Relaxed point defects in Sr3Ge2Se7 (P21/c)

Each is one defect in a periodic cell, named by the atoms that it adds and removes. Nearby atoms may have rearranged, and its site needn't be the most stable one. Unless it was free, the lattice is the bulk crystal's, which may come from another functional.

Na in place of one Sr atom (Ge16NaSe56Sr23, charge +1), relaxed in r2SCAN+rVV10:
96
Lattice="10.8961 -6.6598 0.0013 10.8961 6.6598 0.0013 -3.6845 0 18.2871" pbc="T T T"
Ge 18.874 1.23 0.192
Se 8.832 -0.554 0.273
Se 20.124 -0.686 0.428
Se 16.122 -0.822 0.874
Se 5.279 -1.629 1.033
Se 12.784 -2.888 1.123
Se 12.565 3.813 1.263
Sr 4.4 1.47 2.011
Sr 10.516 1.498 2.032
Se 7.473 2.408 2.118
Sr 15.28 2.022 2.202
Na 10.521 -5.274 2.312
Se 7.544 -4.593 2.285
Sr 7.75 -1.504 3.111
Sr 18.782 -1.272 3.206
Ge 12.713 -2.003 3.418
Se 12.942 0.322 3.425
Se 1.944 0.357 3.502
Ge 12.622 4.723 3.539
Se 10.636 -2.902 4.043
Se 10.571 3.764 4.209
Se 14.583 -3.048 4.326
Se 14.425 3.668 4.578
Se 5.599 0.141 4.706
Se 16.439 0.178 4.758
Se 9.44 0.403 4.95
Se 9.438 -6.158 5.216
Se 6.963 -3.035 5.643
Ge 7.377 1.33 5.63
Se 7.037 3.633 5.584
Ge 18.207 1.322 5.775
Sr 12.388 -4.646 6.02
Sr 12.344 1.877 6.041
Se 12.447 -1.186 6.923
Se 1.489 -1.056 6.998
Sr 9.384 -1.957 7.124
Sr 15.597 -1.617 7.229
Sr 9.362 4.733 7.228
Sr 4.65 -1.497 7.289
Se 7.552 0.569 7.938
Se 3.935 1.85 7.999
Se 18.251 0.503 8.066
Se 14.736 1.989 8.092
Se 11.146 -4.029 8.871
Se 11.133 2.647 8.869
Ge 1.315 -1.912 9.144
Ge 12.246 -1.943 9.12
Ge 5.936 1.9 9.129
Ge 5.857 -4.668 9.179
Se 7.068 -2.648 9.424
Se 7.041 3.971 9.445
Se 14.253 -1.685 10.216
Se 10.607 -0.586 10.25
Se 3.296 -1.609 10.281
Se -0.381 -0.621 10.296
Sr 2.569 1.533 10.979
Sr 13.405 1.558 11.032
Sr 8.763 -4.761 11.094
Sr 8.756 1.879 11.088
Se 5.733 1.017 11.264
Se 16.558 1.217 11.376
Sr 5.732 -2.067 12.205
Sr 5.797 4.795 12.224
Ge 10.751 -1.351 12.559
Ge -0.177 -1.338 12.613
Se 11.118 -3.647 12.665
Se 11.074 3.021 12.683
Se 8.645 -0.515 13.21
Se 8.666 6.253 13.323
Se 1.604 -0.152 13.537
Se 12.547 -0.206 13.528
Se 3.688 3.012 13.662
Se 3.491 -3.609 13.871
Se 7.553 2.901 14.068
Se 7.433 -3.801 14.255
Se 5.199 -0.336 14.698
Ge 5.489 1.975 14.712
Ge 5.315 -4.676 14.837
Se 16.053 -0.338 14.858
Sr 10.317 1.302 15.103
Sr -0.504 1.445 15.179
Se 10.561 -2.103 16.063
Sr 13.723 -2.034 16.07
Se 10.639 4.248 16.142
Sr 2.763 -1.493 16.238
Sr 7.426 -1.518 16.346
Sr 7.611 5.201 16.279
Se 5.564 2.856 16.993
Se 5.155 -3.73 17.093
Se 1.972 1.596 17.217
Se 12.981 0.786 17.454
Se 9.042 0.728 17.909
Se -1.559 0.565 18.005
Ge 10.242 -1.248 18.194
Ge -0.472 -1.497 18.275
Ge 4.029 1.515 18.274

Na in place of one Sr atom (Ge16NaSe56Sr23, atomic moments summing to 0.6 μB), relaxed in r2SCAN+rVV10:
96
Lattice="10.8961 -6.6598 0.0013 10.8961 6.6598 0.0013 -3.6845 0 18.2871" pbc="T T T"
Ge 7.729 1.465 0.016
Ge 18.74 1.284 0.119
Se 19.954 -0.681 0.345
Se 8.855 -0.597 0.312
Se 5.252 -1.63 1.028
Se 16.108 -1.173 1.019
Se 12.61 -2.875 1.107
Se 12.52 3.844 1.192
Sr 10.546 1.476 2.016
Sr 4.365 1.573 1.954
Sr 15.248 1.885 2.01
Se 7.492 2.353 2.145
Na 10.463 -5.288 2.233
Se 7.519 -4.575 2.258
Sr 7.688 -1.509 3.104
Sr 18.647 -1.262 3.148
Ge 12.649 -2.026 3.405
Se 1.919 0.345 3.443
Se 12.925 0.296 3.47
Ge 12.616 4.706 3.482
Se 10.589 -2.937 4.075
Se 10.561 3.76 4.17
Se 14.515 -3.084 4.32
Se 14.443 3.621 4.448
Se 5.545 0.176 4.673
Se 16.384 0.227 4.769
Se 9.405 0.401 4.939
Se 9.382 -6.193 5.161
Ge 7.34 1.324 5.616
Se 7.038 3.635 5.572
Se 6.987 -3.026 5.659
Ge 18.178 1.324 5.774
Sr 12.361 -4.705 5.985
Sr 12.368 1.923 6.024
Se 12.446 -1.149 6.921
Se 1.502 -1.099 6.961
Sr 9.399 -1.94 7.12
Sr 15.591 -1.627 7.2
Sr 4.658 -1.511 7.239
Sr 9.367 4.727 7.198
Se 7.517 0.548 7.925
Se 3.922 1.839 8.008
Se 18.253 0.504 8.068
Se 14.741 1.982 8.101
Se 11.156 -4.023 8.847
Se 11.145 2.652 8.869
Ge 1.329 -1.904 9.136
Ge 12.248 -1.931 9.11
Ge 5.93 1.903 9.128
Ge 5.865 -4.66 9.186
Se 7.073 -2.639 9.449
Se 7.052 3.966 9.438
Se 14.265 -1.704 10.202
Se 3.32 -1.586 10.255
Se -0.362 -0.613 10.291
Se 10.608 -0.584 10.251
Sr 2.581 1.581 11.033
Sr 8.758 -4.767 11.092
Sr 13.418 1.57 11.056
Sr 8.763 1.886 11.12
Se 5.731 1.058 11.284
Se 16.563 1.215 11.379
Sr 5.747 -2.026 12.24
Sr 5.802 4.77 12.241
Ge -0.143 -1.328 12.616
Ge 10.774 -1.344 12.57
Se 11.095 -3.648 12.659
Se 11.087 3.026 12.696
Se 8.698 -0.47 13.259
Se 8.692 6.253 13.318
Se 12.591 -0.241 13.526
Se 1.648 -0.168 13.552
Se 3.683 3.077 13.798
Se 3.541 -3.58 13.894
Se 7.565 2.91 14.113
Se 7.473 -3.769 14.238
Se 5.208 -0.325 14.748
Se 16.059 -0.315 14.821
Ge 5.498 1.987 14.765
Ge 5.368 -4.653 14.866
Sr 10.455 1.305 15.167
Sr -0.464 1.439 15.188
Se 10.597 -2.151 16.094
Se 10.614 4.317 16.109
Sr 13.78 -1.907 16.304
Sr 2.802 -1.597 16.286
Sr 7.57 5.224 16.313
Sr 7.492 -1.485 16.376
Se 5.34 -3.753 17.126
Se 5.623 2.799 17.065
Se 2.014 1.573 17.21
Se 12.95 1.102 17.327
Se -1.58 0.6 17.991
Se 9.17 0.692 17.98
Ge -0.481 -1.46 18.252
Ge 10.328 -1.338 18.26

Na in place of one Sr atom (Ge16NaSe56Sr23, charge -1), relaxed in r2SCAN+rVV10:
96
Lattice="10.8961 -6.6598 0.0013 10.8961 6.6598 0.0013 -3.6845 0 18.2871" pbc="T T T"
Se 19.851 -0.681 0.27
Se 8.924 -0.64 0.296
Se 12.436 -2.755 1.13
Se 16.085 -1.706 1.108
Se 5.225 -1.636 1.06
Se 12.464 3.918 1.174
Sr 10.657 -5.251 1.919
Sr 4.446 1.73 1.873
Sr 15.293 1.771 1.908
Sr 10.626 1.441 1.969
Se 7.562 -4.53 2.187
Se 7.6 2.243 2.168
Sr 7.666 -1.425 3.081
Sr 18.535 -1.33 3.074
Ge 12.62 -2.018 3.443
Se 2.07 0.315 3.549
Se 12.954 0.291 3.536
Ge 12.634 4.667 3.482
Se 10.544 -2.931 4.122
Se 10.56 3.762 4.161
Se 14.418 -3.152 4.391
Se 14.44 3.543 4.429
Se 5.538 0.199 4.701
Se 16.38 0.218 4.735
Se 9.379 -6.234 5.044
Se 9.415 0.405 4.998
Se 6.993 -3.018 5.635
Ge 7.338 1.329 5.643
Se 7.016 3.641 5.581
Ge 18.19 1.329 5.694
Sr 12.288 -4.705 6.057
Sr 12.32 1.934 6.051
Se 12.407 -1.155 6.947
Se 1.483 -1.099 6.986
Sr 9.352 -1.919 7.188
Sr 15.553 -1.61 7.198
Sr 4.632 -1.528 7.235
Sr 9.344 4.748 7.177
Se 18.311 0.544 7.996
Se 7.504 0.578 7.961
Se 3.875 1.787 8.045
Se 14.747 1.888 8.071
Se 11.098 -4.013 8.907
Se 11.096 2.672 8.882
Ge 12.227 -1.936 9.138
Ge 5.892 1.925 9.145
Ge 5.869 -4.699 9.167
Ge 1.278 -1.886 9.173
Se 7.025 -2.648 9.436
Se 7.011 3.995 9.417
Se 14.257 -1.735 10.205
Se 3.296 -1.67 10.263
Se -0.379 -0.591 10.332
Se 10.618 -0.57 10.281
Sr 2.546 1.569 11.128
Sr 13.413 1.593 11.069
Sr 8.754 1.917 11.139
Sr 8.74 -4.715 11.224
Se 5.716 1.092 11.306
Se 16.56 1.163 11.344
Sr 5.739 -1.972 12.251
Sr 5.811 4.757 12.257
Ge 10.795 -1.367 12.603
Ge -0.158 -1.293 12.688
Se 11.076 3.048 12.698
Se 11.102 -3.658 12.76
Se 8.721 -0.437 13.26
Se 8.66 6.267 13.32
Se 12.618 -0.238 13.518
Se 1.612 -0.134 13.616
Se 3.697 3.108 13.84
Se 3.579 -3.545 13.867
Se 7.576 2.908 14.112
Se 7.481 -3.725 14.158
Ge 5.409 -4.634 14.813
Se 5.2 -0.304 14.758
Se 16.024 -0.291 14.784
Ge 5.511 2.008 14.8
Sr 10.517 1.307 15.18
Na -0.517 1.471 15.159
Se 10.561 -2.254 16.106
Se 10.558 4.3 16.135
Sr 7.599 5.325 16.221
Sr 2.769 -1.663 16.292
Sr 7.537 -1.435 16.33
Sr 13.703 -1.862 16.359
Se 5.52 -3.831 17.114
Se 5.701 2.793 17.1
Se 12.918 1.354 17.228
Se 2.092 1.506 17.157
Se -1.513 0.679 17.951
Se 9.301 0.672 18.029
Ge -0.485 -1.424 18.252
Ge 10.41 -1.418 18.262
Ge 14.95 1.333 18.286
Ge 4.089 1.42 18.276
